Relaxed structures from a DFT study of the aqueous oxidation of the Si-Si bond of Si(SiH3)(OH)2-SiH3 (a cluster model of silicon) by peracetic acid; 3 further explicit waters, multistep oxidation

They can include metastable forms and fragments. Learned potentials proposed many of the starting structures.

The reactants' complex (2 C, 18 H, 8 O and 3 Si atoms, singlet), relaxed in B3LYP-D4 in a continuum of water:
31
pbc="F F F"
O 1.491 -0.024 -0.258
Si 0.52 -0.037 -1.591
O -1.047 0.411 -1.228
Si 0.474 -2.203 -2.525
Si 1.342 1.638 -3.018
O -1.476 2.743 -0.088
O -0.25 2.746 0.65
C -0.295 1.989 1.771
C 1.01 2.041 2.501
O -1.28 1.364 2.105
O 1.212 -2.017 1.502
O -1.308 -1.387 2.385
O -2.558 -1.429 -0.066
H 1.409 -0.771 0.398
H -1.642 -0.28 -0.807
H 1.842 -2.625 -2.93
H -0.042 -3.191 -1.537
H -0.402 -2.249 -3.727
H 2.737 1.328 -3.429
H 1.336 2.96 -2.334
H 0.504 1.737 -4.243
H -1.401 1.869 -0.588
H 1.766 2.618 1.956
H 1.357 1.009 2.655
H 0.831 2.493 3.489
H 1.169 -2.867 1.037
H 0.305 -1.878 1.868
H -1.688 -1.751 3.2
H -1.297 -0.413 2.5
H -2.451 -2.297 -0.484
H -2.169 -1.524 0.836

The products' complex (2 C, 18 H, 8 O and 3 Si atoms, singlet), relaxed in B3LYP-D4 in a continuum of water:
31
pbc="F F F"
O -0.381 2.329 1.977
Si 0.825 1.512 1.24
O 0.795 -0.107 1.563
Si 2.877 2.324 2.01
Si 0.932 1.159 -1.907
O 0.66 1.716 -0.383
O -0.879 -1.592 0.087
C -0.599 -2.282 -0.901
C -1.627 -2.706 -1.905
O 0.622 -2.673 -1.172
O -3.318 -0.36 0.44
O 2.53 -1.894 0.419
O -2.802 2.274 0.869
H -1.294 2.322 1.564
H 0.144 -0.675 1.07
H 3.02 2.113 3.475
H 3.991 1.62 1.322
H 2.996 3.78 1.729
H 1.114 2.325 -2.802
H 2.149 0.312 -1.937
H -0.232 0.364 -2.363
H -2.474 -0.842 0.272
H -1.407 -3.712 -2.288
H -2.632 -2.662 -1.469
H -1.576 -2.002 -2.752
H 1.322 -2.356 -0.5
H -3.866 -0.533 -0.34
H 2.095 -1.211 0.979
H 2.81 -2.592 1.032
H -3.007 1.325 0.663
H -2.788 2.723 0.01

An intermediate (2 C, 18 H, 8 O and 3 Si atoms, singlet), relaxed in B3LYP-D4 in a continuum of water:
31
pbc="F F F"
O 0.412 0.871 0.064
Si 0.403 -0.736 -0.449
O -0.75 -0.153 -1.96
Si -1.352 -2.102 0.342
Si 1.947 -1.487 -2.071
O 1.619 -1.313 0.781
O 1.104 -1.448 2.137
C 1.334 -0.378 2.92
C 0.955 -0.666 4.34
O 1.798 0.669 2.505
O -1.04 2.942 -0.901
O 0.028 2.017 -3.275
O -3.004 1.047 -1.251
H 0.995 1.018 0.836
H -0.375 0.594 -2.519
H -2.396 -2.33 -0.692
H -0.834 -3.431 0.765
H -2.026 -1.481 1.516
H 1.978 -0.566 -3.24
H 1.51 -2.823 -2.562
H 3.335 -1.624 -1.557
H -0.479 2.267 -0.442
H 0.469 0.222 4.767
H 1.884 -0.858 4.902
H 0.302 -1.544 4.42
H -0.27 2.589 -2.531
H -0.968 3.758 -0.384
H 0.989 2.142 -3.325
H -1.657 0.186 -1.691
H -2.501 1.863 -1.024
H -3.409 0.755 -0.42

An intermediate (2 C, 18 H, 8 O and 3 Si atoms, singlet), relaxed in B3LYP-D4 in a continuum of water:
31
pbc="F F F"
O -0.066 3.248 1.395
Si 0.037 1.77 0.436
O -0.485 0.874 1.805
Si 2.374 1.876 0.108
Si -1.521 2.563 -1.174
O -0.111 0.205 -0.577
O 0.723 -0.872 -0.031
C 1.166 -1.747 -0.941
C 0.922 -1.481 -2.388
O 1.746 -2.727 -0.485
O 0.568 -3.138 2.07
O -1.413 -1.48 1.995
O -2.313 -1.42 -0.419
H 0.236 4.05 0.945
H -0.577 1.416 2.604
H 2.794 3.272 -0.215
H 3.109 1.507 1.354
H 2.907 1.01 -0.981
H -2.847 2.752 -0.515
H -1.09 3.912 -1.645
H -1.76 1.739 -2.392
H 1.064 -3.076 1.222
H -0.16 -1.495 -2.584
H 1.288 -0.48 -2.655
H 1.422 -2.252 -2.985
H -1.863 -1.566 1.081
H 0.297 -4.067 2.145
H -0.64 -2.151 2.021
H -1.004 -0.529 1.967
H -3.169 -0.974 -0.513
H -1.632 -0.741 -0.645
